Relaxed structures: F-43m YNiBi(110) on F-43m AlSb(110)

1 cell of YNiBi(110) on 1 of AlSb(110), with [1-10] along [1-10]; the film is strained by −4.1% and −4.1% in the plane and +3.0% along its normal. The learned potential PET-MAD placed the film on the substrate, for up to three pairs of terminations. DFT then relaxed up to 6 Å on each side of the interface, with the rest of the substrate held and the rest of the film rigid, and the same atoms of each slab alone.

The strained slab of F-43m YNiBi(110) alone (10 Bi, 10 Ni and 10 Y atoms), relaxed in r2SCAN+rVV10:
30
Lattice="4.3594 0 0 0 6.1652 0 0 0 34.56" pbc="T T F"
Bi 4.351 4.734 6.524
Y 4.351 1.625 6.807
Ni 2.172 3.203 6.957
Ni 4.351 0.094 9.087
Bi 2.172 1.58 9.105
Y 2.172 4.644 9.056
Y 4.352 1.581 11.431
Ni 2.172 3.139 11.436
Bi 4.351 4.692 11.416
Ni 4.351 0.058 13.764
Bi 2.173 1.601 13.763
Y 2.171 4.65 13.764
Y 4.351 1.568 16.105
Ni 2.171 3.141 16.105
Bi 4.353 4.683 16.104
Ni 4.351 0.058 18.446
Bi 2.173 1.601 18.445
Y 2.171 4.65 18.447
Y 4.351 1.568 20.788
Ni 2.171 3.141 20.788
Bi 4.353 4.683 20.787
Ni 4.351 0.058 23.129
Bi 2.173 1.601 23.128
Y 2.171 4.65 23.129
Bi 4.35 4.672 25.448
Y 4.351 1.572 25.487
Ni 2.171 3.143 25.487
Ni 4.351 0.121 27.611
Y 2.167 4.65 27.785
Bi 2.175 1.584 27.962
